Relaxed surfaces of MgCuBi (F-43m)

Miller indices refer to the conventional cell with roughly a = 6.3 Å. A slab's termination, or an adsorbate's site, needn't be the most stable one. Unless it was free, the lattice is the bulk crystal's, which may come from another functional.

A (110) slab (4 Bi, 4 Cu and 4 Mg atoms), relaxed in r2SCAN:
12
Lattice="4.4974 0 0 0 6.3603 0 0 0 21.2061" pbc="T T F"
Bi 0 6.345 7.101
Cu 2.249 1.475 7.375
Mg 0 3.08 7.386
Bi 2.249 3.279 9.444
Mg 2.249 0.027 9.464
Cu 0 4.875 9.506
Cu 2.249 1.695 11.7
Mg 0 3.207 11.742
Bi 0 0.099 11.762
Cu 0 4.655 13.831
Mg 2.249 6.26 13.82
Bi 2.249 3.165 14.105

A (110) slab with H added as an adsorbate (8 Bi, 8 Cu, 1 H and 8 Mg atoms), relaxed in r2SCAN with the first 12 atoms held:
25
Lattice="4.4974 6.3603 0 -4.4974 6.3603 0 0 0 21.2061" pbc="T T F"
Bi 0 6.345 5.851
Bi 0 12.705 5.851
Mg 0 3.08 6.136
Cu -2.249 7.835 6.125
Cu 2.249 7.835 6.125
Mg 0 9.44 6.136
Bi -2.249 3.279 8.194
Bi 2.249 3.279 8.194
Mg -2.249 6.388 8.214
Mg 2.249 6.388 8.214
Cu 0 4.875 8.256
Cu 0 11.235 8.256
Bi 0.006 0.079 10.407
Mg -0.003 3.213 10.506
Cu -2.26 8.065 10.503
Cu 2.252 8.051 10.467
Bi -0.017 6.48 10.56
Mg 0.005 9.648 10.639
Cu -0.016 4.73 12.582
Mg 2.409 6.336 12.63
Mg -2.459 6.341 12.718
Bi -2.204 3.138 12.831
Cu 0.006 11.096 12.821
Bi 2.216 3.196 12.858
H -4.212 6.012 13.742

A (110) slab with CO added as an adsorbate (8 Bi, 1 C, 8 Cu, 8 Mg and 1 O atoms), relaxed in r2SCAN with the first 12 atoms held:
26
Lattice="4.4974 6.3603 0 -4.4974 6.3603 0 0 0 21.2061" pbc="T T F"
Bi 0 6.345 5.851
Bi 0 12.705 5.851
Mg 0 3.08 6.136
Cu -2.249 7.835 6.125
Cu 2.249 7.835 6.125
Mg 0 9.44 6.136
Bi -2.249 3.279 8.194
Bi 2.249 3.279 8.194
Mg -2.249 6.388 8.214
Mg 2.249 6.388 8.214
Cu 0 4.875 8.256
Cu 0 11.235 8.256
Bi 0 0.096 10.495
Mg 0.001 3.226 10.473
Bi 0 6.497 10.471
Cu -2.245 8.083 10.456
Cu 2.245 8.082 10.452
Mg 0.001 9.661 10.632
Mg -2.206 6.293 12.534
Mg 2.205 6.3 12.535
Cu 0.001 4.706 12.559
Bi -2.196 3.166 12.841
Bi 2.199 3.17 12.841
Cu 0.001 11.168 12.822
C 0.012 11.953 14.471
O 0.028 12.32 15.556
